Relaxed structures from a DFT study of gaseous Y(tBu)Cl2; name: (tert-butyl)dichloroyttrium

They can include metastable forms and fragments. An ion may have rearranged or come apart. Learned potentials proposed many of the starting structures.

The neutral form of Y(tBu)Cl2 (4 C, 2 Cl, 9 H and 1 Y atoms, singlet), relaxed in ωB97X-D3(BJ):
16
pbc="F F F"
Y -1.36 0.543 1.504
C -0.427 -1.088 -1.213
C -0.011 0.03 -0.261
C 0.86 -0.536 0.882
C 0.72 1.167 -0.969
H -1.087 -0.703 -2.007
H -0.977 -1.896 -0.698
H 0.445 -1.557 -1.715
H 0.35 -1.357 1.443
H 1.162 0.247 1.619
H 1.814 -0.979 0.548
H 0.993 1.985 -0.278
H 0.091 1.609 -1.758
H 1.658 0.825 -1.454
Cl -1.139 2.848 2.35
Cl -3.093 -1.136 2.008

The cation of Y(tBu)Cl2 (4 C, 2 Cl, 9 H and 1 Y atoms, charge +1, doublet), relaxed in ωB97X-D3(BJ):
16
pbc="F F F"
Y -1.643 0.361 1.174
C -0.575 -0.943 -1.151
C 0.288 0.013 -0.37
C 0.87 -0.463 0.941
C 0.918 1.182 -1.051
H -1.155 -0.441 -1.943
H -1.25 -1.57 -0.527
H 0.061 -1.693 -1.662
H 0.26 -1.24 1.455
H 1.099 0.369 1.634
H 1.837 -0.973 0.771
H 1.22 1.964 -0.338
H 0.263 1.62 -1.82
H 1.84 0.852 -1.571
Cl -1.378 2.487 2.22
Cl -2.655 -1.524 2.239

The anion of Y(tBu)Cl2 (4 C, 2 Cl, 9 H and 1 Y atoms, charge -1, doublet), relaxed in ωB97X-D3(BJ):
16
pbc="F F F"
Y -0.998 0.994 1.66
C -0.582 -0.875 -1.252
C 0.046 -0.075 -0.125
C 0.98 -0.92 0.74
C 0.787 1.162 -0.627
H -1.288 -0.258 -1.837
H -1.151 -1.738 -0.864
H 0.172 -1.276 -1.969
H 0.504 -1.867 1.049
H 1.283 -0.395 1.678
H 1.941 -1.167 0.236
H 1.082 1.849 0.203
H 0.167 1.755 -1.32
H 1.745 0.921 -1.143
Cl -2.517 2.72 0.63
Cl -2.172 -0.828 2.942
